Relaxed surfaces of LaLuO3 (R-3)

Miller indices refer to the conventional cell with roughly a = 15.3 Å, c = 19.1 Å. A slab's termination, or an adsorbate's site, needn't be the most stable one. Unless it was free, the lattice is the bulk crystal's, which may come from another functional.

A (0001) slab (32 La, 32 Lu and 96 O atoms), relaxed in r2SCAN with the first 74 atoms held:
160
Lattice="15.2598 0 0 -7.6299 13.2153 0 0 0 27.16" pbc="T T F"
O 7.875 0.208 11.171
O 2.113 3.716 11.167
O 3.873 6.291 11.171
O 11.142 6.716 11.171
O -5.469 9.527 11.167
O 3.355 13.188 11.167
O 0.168 6.518 11.444
O -2.069 9.811 11.444
O 1.901 10.102 11.444
Lu 5.903 1.249 11.777
Lu 11.227 4.488 11.777
Lu 5.76 7.479 11.777
La -1.983 7.457 11.868
La 2.164 7.769 11.868
La -0.18 11.204 11.868
Lu 0 4.405 11.976
La 7.63 4.405 11.976
Lu -3.815 11.013 11.976
Lu 3.815 11.013 11.976
La 13.096 1.041 12.084
La 1.983 1.353 12.084
La 7.81 10.821 12.084
Lu 9.5 1.332 12.174
Lu 4.033 4.322 12.174
Lu 9.357 7.561 12.174
O -0.168 2.292 12.507
O 5.729 11.924 12.507
O -5.561 12.215 12.507
O 4.118 2.094 12.781
O 11.387 2.519 12.781
O -2.113 5.095 12.785
O 7.384 8.602 12.781
O 4.275 8.838 12.785
O -2.161 12.498 12.785
O 7.495 2.22 12.985
O 9.589 5.381 12.985
O 5.805 5.614 12.985
O 0.348 4.714 14.223
O -1.768 7.826 14.175
O 1.736 7.771 14.175
O -3.721 10.557 14.223
O 0.032 10.833 14.175
O 3.374 11.159 14.223
O 9.637 0.643 14.317
O 3.369 4.548 14.317
O 9.884 8.024 14.317
O 13.354 0.967 14.554
O 1.791 1.167 14.554
O 7.745 11.081 14.554
Lu -1.587 5.696 14.944
Lu 3.49 8.993 14.944
Lu -1.904 11.741 14.944
La -0.136 2.479 14.989
La 5.551 11.858 14.989
La -5.415 12.093 14.989
La 3.815 2.203 15.154
La 11.445 2.203 15.154
Lu 0 8.81 15.154
La 7.63 8.81 15.154
La 7.766 1.926 15.318
La 5.415 5.527 15.318
La 9.709 5.762 15.318
Lu 1.904 5.879 15.363
Lu -3.49 8.627 15.363
Lu 1.587 11.924 15.363
O 5.839 3.238 15.753
O 9.536 3.438 15.753
O 7.514 6.539 15.753
O -2.007 3.762 15.99
O 5.376 9.597 15.99
O -3.369 13.072 15.99
O -3.374 6.461 16.084
O 3.721 7.063 16.084
O -0.348 12.907 16.084
O -0.049 2.118 7.874
O 5.82 12.114 7.874
O -5.771 12.199 7.874
O 11.588 1.862 8.147
O 3.448 2.249 8.147
O 7.853 9.105 8.147
O 7.7 2.276 8.174
O 5.751 5.409 8.174
O 9.439 5.53 8.174
O 2.051 5.12 8.317
O -4.222 8.879 8.317
O 2.171 12.432 8.317
Lu 0 0 8.519
La 5.539 3.069 8.598
La 9.832 3.262 8.598
La 7.518 6.884 8.598
La 7.716 0.096 8.844
Lu 3.326 0.193 8.833
Lu 13.429 2.784 8.833
La 3.855 6.485 8.844
La 11.318 6.634 8.844
Lu 6.134 10.238 8.833
Lu 1.586 3.083 8.961
La 0.21 6.289 9.04
La -2.288 9.889 9.04
Lu -5.753 10.3 8.961
La 2.078 10.253 9.04
Lu 4.167 13.048 8.961
O -1.762 7.596 9.31
O 1.933 7.891 9.31
O -0.17 10.944 9.31
O 5.436 0.76 9.649
O 11.884 4.328 9.649
O 5.57 8.127 9.649
O 1.653 0.955 9.839
O 13.607 0.954 9.839
O -0.378 4.162 9.809
O 4.215 10.807 9.809
O 7.63 11.307 9.839
O -3.836 11.462 9.809
O 9.445 3.19 10.929
O 5.67 3.44 10.929
O 7.774 6.584 10.929
O -0.045 6.781 16.177
O 1.78 9.785 16.177
O -1.734 9.864 16.177
O 0.093 2.078 17.292
O -5.877 12.096 17.292
O 5.783 12.257 17.292
O 11.409 1.902 17.491
O 3.573 2.383 17.491
O 2.145 5.125 17.456
O -4.264 8.795 17.456
O 7.908 8.93 17.491
O 2.119 12.51 17.456
O 7.914 2.103 17.947
O 5.494 5.31 17.947
O 9.481 5.802 17.947
Lu -3.676 6.62 18.149
Lu 3.735 6.722 18.149
Lu -0.059 13.089 18.149
Lu 3.555 0.054 18.19
La 5.661 2.897 18.215
Lu 13.435 3.052 18.19
La 9.92 3.454 18.215
La 7.308 6.864 18.215
Lu 5.899 10.109 18.19
Lu 1.602 3.051 18.347
Lu -5.789 10.302 18.347
Lu 4.187 13.077 18.347
La 0.131 6.379 18.525
La -2.171 9.912 18.525
La 2.04 10.139 18.525
O 5.613 0.607 18.688
O 11.927 4.557 18.688
O 5.349 8.051 18.688
La 0 0 18.794
O -1.914 7.6 18.893
O 2.005 7.758 18.893
O -0.092 11.073 18.893
O -0.126 4.174 19.061
O 4.078 11.019 19.061
O -3.952 11.238 19.061
O 1.984 1.144 19.287
O 13.277 1.146 19.287
O 7.628 10.925 19.287

A (02-21) slab (32 La, 32 Lu and 96 O atoms), relaxed in r2SCAN with the first 72 atoms held:
160
Lattice="15.2598 0 0 -7.6299 13.4526 0 0 0 27.3704" pbc="T T F"
O -1.791 3.186 11.326
O 4.275 6.779 11.306
O 11.748 0.004 11.433
O -0.135 0.238 11.381
O -1.736 10.272 11.446
O 7.384 6.698 11.528
O 1.768 10.254 11.498
O 5.376 10.056 11.639
La 7.494 2.216 11.793
Lu 3.49 8.869 11.866
Lu 5.903 12.232 11.903
La 1.983 12.555 11.905
La 2.164 5.562 12.016
Lu -5.76 12.634 11.955
La 3.815 2.281 12.108
La 11.445 2.281 12.108
Lu 0 9.008 12.108
La 7.63 9.008 12.108
La -2.164 12.453 12.2
Lu 5.76 5.381 12.261
La -1.983 5.46 12.311
Lu 9.357 5.784 12.312
Lu -3.49 9.146 12.35
La 0.136 2.346 12.423
O 9.884 7.959 12.577
O -1.768 7.761 12.718
O 7.875 11.317 12.688
O 7.765 4.325 12.835
O 11.142 4.558 12.782
O 1.736 7.743 12.769
O 9.42 1.376 12.89
O -4.275 11.236 12.91
O 5.724 1.311 13.079
O 0.168 4.752 13.059
O 3.873 4.419 13.184
O 2.007 0.98 13.307
O 3.721 9.315 14.063
O 5.469 12.54 14.091
O -0.032 9.269 14.34
O 2.069 12.185 14.268
O 5.805 5.912 14.417
O 7.514 8.83 14.45
O -1.901 12.089 14.543
O 11.891 2.304 14.598
O 9.589 5.835 14.638
O -3.374 9.117 14.632
O -0.348 2.338 14.785
O -2.113 5.553 14.843
Lu 1.904 8.246 14.946
Lu -1.587 7.789 14.982
La 9.709 8.165 15.042
La 7.45 11.25 15.013
Lu 11.227 4.402 15.086
La 9.844 1.037 15.195
Lu 0 4.563 15.23
La 7.63 4.563 15.23
Lu -3.815 11.289 15.23
Lu 3.815 11.289 15.23
La 5.415 8.088 15.264
La 5.551 0.96 15.417
Lu 4.033 4.723 15.373
La 0.18 11.328 15.446
Lu 13.356 0.879 15.513
Lu 1.587 1.336 15.477
O 2.113 3.572 15.616
O 0.348 6.787 15.674
O 3.374 0.008 15.827
O 5.67 3.29 15.821
O 3.369 6.821 15.861
O -5.729 10.488 15.916
O 7.745 0.295 16.009
O 9.455 3.213 16.042
O 11.282 4.717 8.027
O -0.051 4.35 8.142
O 9.709 7.738 8.132
O -2.124 7.963 8.093
O 7.607 4.551 8.332
O 2.07 1.233 8.432
O 13.377 1.232 8.389
O 5.672 7.612 8.443
O 4.253 4.541 8.559
O -3.395 11.29 8.604
O 5.562 0.982 8.737
La 2.04 3.621 8.71
La -0.295 6.669 8.682
O -0.283 11.265 8.693
Lu 6.024 3.236 8.869
La 13.087 3.53 8.883
Lu 9.575 3.796 8.94
Lu -3.796 6.763 8.917
La -5.305 9.909 8.899
La 0.028 0.112 9.022
La 7.815 6.787 9.039
Lu -3.969 13.317 8.997
Lu -0.121 13.401 9.072
Lu 3.95 6.636 9.198
Lu -1.885 9.823 9.238
La 5.553 9.805 9.173
Lu 11.708 0.205 9.309
Lu 1.513 10.276 9.382
O 2.203 12.462 9.351
O 8.016 2.107 9.478
O 3.322 8.951 9.525
O 1.916 5.976 9.634
O 5.708 12.137 9.559
O 10.989 2.251 9.727
O 7.732 9.29 9.734
O -5.869 12.122 9.806
O -2.001 5.823 9.947
O 0.085 8.711 9.899
O 9.762 5.483 10.208
O -3.793 8.785 10.191
O 5.64 3.559 10.961
O 3.739 0.145 11.095
O 1.921 3.266 11.062
O -0.156 13.22 11.151
O 7.685 13.309 16.085
O 5.551 10.396 16.232
O 2.143 10.04 16.326
O 3.92 13.228 16.342
O -2.002 8.098 17.101
O 11.436 4.697 17.261
O -0.187 4.287 17.385
O 9.544 7.791 17.413
O -3.337 11.342 17.439
O 13.567 1.379 17.64
O 7.41 4.835 17.565
O 5.76 7.702 17.603
O 1.752 1.398 17.751
O 4.156 4.553 17.778
O -0.288 11.376 17.751
O 5.232 1.149 17.94
Lu 5.938 3.294 17.95
Lu -4.194 13.316 17.926
La 1.944 3.719 18.088
Lu -0.014 0.022 18.197
Lu 9.471 3.682 18.202
La -0.204 6.738 18.207
La 3.632 6.979 18.272
Lu -1.863 9.822 18.288
La 7.774 0.159 18.427
Lu 11.705 0.152 18.42
La 12.982 3.558 18.427
La -5.468 10.085 18.386
Lu 1.696 10.322 18.425
La -3.822 6.797 18.642
La 5.671 10.069 18.606
O 10.978 2.147 18.742
O 7.766 2.383 18.747
La 7.842 6.925 18.658
O -5.918 12.337 18.802
O 2.219 12.457 18.757
O 0.105 8.969 18.924
O 5.85 12.4 18.919
O 1.814 5.826 18.979
O 3.488 9.221 18.961
O 7.706 9.231 19.213
O 9.591 5.534 19.348
O -1.923 5.673 19.317
O -3.572 9.088 19.324

A (01-12) slab (32 La, 32 Lu and 96 O atoms), relaxed in r2SCAN with the first 62 atoms held:
160
Lattice="10.8633 0 0 0 15.2598 0 0 0 29.661" pbc="T T F"
Lu 2.231 9.5 11.908
La 7.662 9.709 11.866
O 3.923 10.985 11.886
O 6.355 15.228 11.926
O 1.258 4.118 11.954
La 7.853 5.415 12.003
O 1.036 7.495 12.045
La 2.52 13.096 12.005
O 6.647 11.886 12.078
O 3.928 2.069 13.542
La 10.517 15.124 13.52
O 3.535 5.469 13.602
La 5.121 7.45 13.615
O 9.293 9.536 13.578
O 8.891 13.253 13.581
O 9.455 5.839 13.695
O 4.163 13.359 13.713
Lu 5.213 3.815 13.815
La 10.645 3.815 13.815
Lu 5.213 11.445 13.815
La 10.645 11.445 13.815
O 0.972 1.791 13.935
O 6.263 9.531 13.917
La 5.306 0.18 14.014
O 6.891 2.161 14.027
O 1.536 9.637 14.048
O 6.499 5.561 14.087
La 10.773 7.766 14.11
O 1.134 13.354 14.052
O 9.39 0.135 15.584
La 2.574 2.214 15.626
La 7.907 9.793 15.625
O 3.78 11.004 15.551
O 9.169 3.512 15.675
O 4.072 7.661 15.704
O 6.504 11.904 15.743
Lu 8.196 13.39 15.721
La 8.16 5.647 15.807
Lu 2.886 5.726 15.795
La 2.764 13.181 15.764
O 3.649 0.115 15.866
O 4.268 3.908 15.904
O 1.194 4.261 15.865
O 9.514 11.502 15.924
O 6.697 15.014 15.878
Lu 7.896 1.727 15.995
O 1.274 7.282 16.038
O 9.169 7.798 16.013
Lu 2.492 9.216 16.029
O 0.741 9.743 17.427
Lu 5.115 11.12 17.403
O 1.09 13.3 17.433
O 6.268 2.254 17.462
Lu 10.621 3.597 17.471
O 6.511 5.862 17.463
O 6.555 9.366 17.495
O 1.28 1.825 17.57
La 5.141 0 17.68
La 10.572 0 17.68
Lu 5.141 7.63 17.68
Lu 10.572 7.63 17.68
O 9.001 13.435 17.791
O 9.628 7.66 7.911
La 2.65 9.996 7.887
La 8.119 2.349 7.981
O 3.669 3.369 8.036
O 9.137 11.182 7.993
O 4.25 15.21 7.993
La 2.906 5.496 8.079
O 3.444 7.76 8.103
La 8.454 13.314 8.141
O 9.637 3.926 8.207
O 9.175 0.278 8.291
Lu 8.391 5.856 8.302
O 4.205 11.498 8.342
O 1.403 11.906 8.3
O 6.959 7.44 8.355
Lu 8.227 9.266 8.449
Lu 3.012 13.441 8.362
Lu 2.758 1.463 8.507
O 6.829 4.295 8.477
O 1.506 14.911 8.573
O 1.304 5.6 9.64
O 6.74 13.447 9.649
O 6.761 1.753 9.733
Lu 5.257 3.523 9.714
O 6.478 9.929 9.746
Lu 10.773 11.264 9.696
O 0.895 2.114 9.757
La 0.037 7.628 9.844
La 5.237 7.751 9.775
O 1.509 9.524 9.793
Lu 10.737 0.107 9.87
Lu 5.394 15.249 9.874
O 4.124 5.436 10.07
O 9.653 13.182 10.112
O 3.96 1.651 10.244
Lu 10.706 4.014 10.159
O 9.287 5.863 10.2
O 9.408 9.514 10.207
Lu 5.335 11.745 10.239
O 3.97 13.57 10.257
O 9.127 0.34 11.627
Lu 7.935 13.69 11.615
O 1.223 15.094 11.633
O 9.223 3.362 11.746
Lu 2.56 5.92 11.651
O 6.724 7.517 11.702
O 0.875 11.395 11.688
Lu 7.544 1.899 11.844
O 6.108 3.715 11.751
O 3.715 7.874 11.752
La 2.257 1.959 11.869
Lu 5.191 4.153 17.852
O 9.56 5.529 17.87
O 3.713 5.908 17.878
O 3.756 9.407 17.933
Lu 10.538 11.666 17.869
O 4.017 13.012 17.851
O 9.177 1.955 17.964
Lu 7.872 6.021 19.296
O 9.039 7.956 19.31
O 6.143 11.414 19.334
Lu 2.43 13.508 19.34
O 0.786 3.81 19.442
O 1.079 7.464 19.42
O 3.603 0.221 19.516
O 3.775 3.402 19.497
Lu 7.47 9.511 19.503
O 9.129 11.014 19.515
Lu 2.11 1.87 19.613
O 6.577 15.124 19.597
La 7.561 2.002 19.745
O 6.552 4.205 19.724
O 6.23 7.572 19.676
La 2.127 9.61 19.69
O 1.048 11.75 19.746
O 0.912 15.136 19.791
La 2.415 5.552 19.89
La 7.814 13.143 19.884
O 3.607 12.895 21.01
Lu 5.061 3.809 21.103
O 8.945 5.506 21.08
O 3.937 9.526 21.208
Lu 5.185 11.395 21.203
O 9.319 1.738 21.275
La 10.417 7.392 21.266
La 10.404 11.371 21.424
O 9.611 13.523 21.406
La 5.002 14.953 21.393
La 10.575 3.801 21.495
O 4.28 5.766 21.456
O 6.781 9.719 21.541
O 5.788 1.911 21.58
O 1.383 2.017 21.641
O 0.576 9.434 21.602
La 5.324 7.884 21.723
O 6.325 13.115 21.739
La 10.803 0.196 21.799
O 0.947 5.695 21.755

A (11-20) slab (32 La, 32 Lu and 96 O atoms), relaxed in r2SCAN with the first 74 atoms held:
160
Lattice="10.8633 0 0 0.2912 15.4629 0 0 0 31.4929" pbc="T T F"
O 1.204 5.975 12.04
O 6.595 13.686 12.076
Lu 0.195 7.941 12.201
Lu 5.406 0.277 12.307
O 9.606 9.737 12.286
O 4.071 2.129 12.424
O 4.214 5.794 12.442
O 9.669 13.648 12.429
O 6.705 7.95 13.543
La 8.198 2.056 13.634
La 3.011 9.786 13.583
O 7.328 11.384 13.636
O 1.033 0.253 13.684
La 7.953 5.815 13.719
O 4.364 11.869 13.729
O 1.827 3.632 13.791
O 9.627 7.484 13.838
La 2.703 13.59 13.814
O 6.554 3.764 13.897
O 9.584 4.103 13.891
Lu 2.522 5.772 13.927
Lu 7.977 13.578 13.894
O 1.716 7.842 13.973
O 1.409 11.477 14.007
O 4.352 15.246 14.03
O 6.846 0.185 14.061
Lu 8.333 9.417 14.071
Lu 2.783 1.652 14.211
O 9.589 13.821 15.45
O 9.46 1.667 15.63
O 4.02 5.929 15.552
La 5.742 11.398 15.617
La 0.201 3.571 15.662
O 4.086 9.546 15.682
O 9.827 9.828 15.663
Lu 0 0 15.798
Lu 5.432 0 15.798
O 4.363 1.977 15.766
La 0.146 7.731 15.798
La 5.577 7.731 15.798
O 6.791 13.486 15.829
O 1.327 5.635 15.932
O 7.068 5.917 15.913
La 10.954 11.892 15.933
La 5.412 4.065 15.978
O 7.134 9.534 16.043
O 1.694 13.796 15.965
O 1.565 1.642 16.145
Lu 8.371 13.811 17.384
Lu 2.821 6.046 17.524
O 4.308 15.277 17.534
O 6.802 0.217 17.565
O 9.746 3.986 17.588
O 9.438 7.621 17.622
Lu 3.177 1.885 17.701
Lu 8.632 9.69 17.668
O 1.571 11.36 17.704
O 4.6 11.699 17.698
La 8.451 1.873 17.781
O 1.527 7.979 17.757
O 9.328 11.831 17.804
O 6.79 3.594 17.866
La 3.201 9.648 17.876
O 10.122 15.21 17.911
O 3.826 4.079 17.959
La 8.144 5.677 18.012
La 2.956 13.407 17.961
O 4.45 7.513 18.052
O 1.486 1.815 19.166
O 6.94 9.668 19.153
O 7.084 13.334 19.171
O 1.549 5.726 19.309
Lu 5.748 15.186 19.288
Lu 10.96 7.522 19.394
O 9.779 9.513 8.021
O 9.417 6.117 8.069
La 0.448 11.195 8.071
O 9.833 2.011 8.241
La 10.743 4.235 8.296
La 11.151 15.426 8.341
O 1.378 6.043 8.386
Lu 10.907 7.698 8.45
O 1.571 13.396 8.352
O 1.673 9.473 8.637
O 9.974 11.823 9.848
Lu 8.341 6.155 9.926
O 9.549 15.287 9.918
O 1.453 3.532 10.001
La 8.472 9.671 10.021
O 1.297 0.299 10.095
O 4.418 3.861 10.081
O 3.982 7.678 10.112
O 7.094 7.873 10.121
Lu 2.918 13.704 10.053
La 3.212 1.932 10.25
Lu 8.656 1.988 10.163
O 9.304 4.11 10.214
La 2.889 5.688 10.151
Lu 3.222 9.644 10.178
O 7.049 11.436 10.322
O 9.991 7.502 10.367
La 8.209 13.376 10.447
O 3.818 11.801 10.457
O 4.409 15.2 10.575
O 6.864 1.844 11.426
O 6.951 5.527 11.55
Lu 5.583 7.512 11.609
O 1.605 9.571 11.582
O 1.623 13.499 11.708
Lu 11.114 15.231 11.827
O 9.828 1.736 11.895
O 4.729 9.559 11.936
Lu 5.579 11.601 11.903
La 0.199 3.881 11.985
Lu 5.465 3.968 11.959
La 11.029 11.552 11.999
O 4.544 1.774 19.55
Lu 5.389 3.796 19.578
O 9.917 9.452 19.565
Lu 5.679 11.687 19.564
O 1.323 13.664 19.645
La 10.933 3.801 19.701
O 6.431 5.958 19.686
Lu 5.565 8.027 19.808
La 0.322 11.532 19.784
Lu 0.046 0.166 19.934
O 9.421 2.039 19.929
O 4.283 9.84 20.002
O 4.376 13.524 20.014
O 9.461 5.962 20.217
O 1.465 8.124 21.057
O 6.441 0.134 21.217
O 7.084 3.613 21.219
La 8.324 9.843 21.157
La 2.771 2.045 21.394
O 4.206 4.221 21.362
Lu 7.638 5.745 21.386
La 2.465 5.838 21.398
O 2.195 11.441 21.414
O 9.566 11.699 21.415
Lu 2.756 13.569 21.442
O 9.617 15.241 21.387
O 1.65 0.068 21.501
O 4.262 7.455 21.519
O 6.568 11.432 21.55
La 8.157 13.495 21.533
Lu 8.041 1.508 21.569
O 1.294 3.884 21.646
O 7.045 7.922 21.651
Lu 3.023 9.491 21.666
Lu 5.56 7.708 23.061
O 4.141 13.614 23.102
La 5.696 3.566 23.19
O 4.162 1.856 23.291
O 6.466 5.805 23.326
O 4.479 9.558 23.382
O 7.093 1.741 23.471
La 5.385 11.833 23.463
La 5.764 15.453 23.456
O 6.978 13.45 23.61
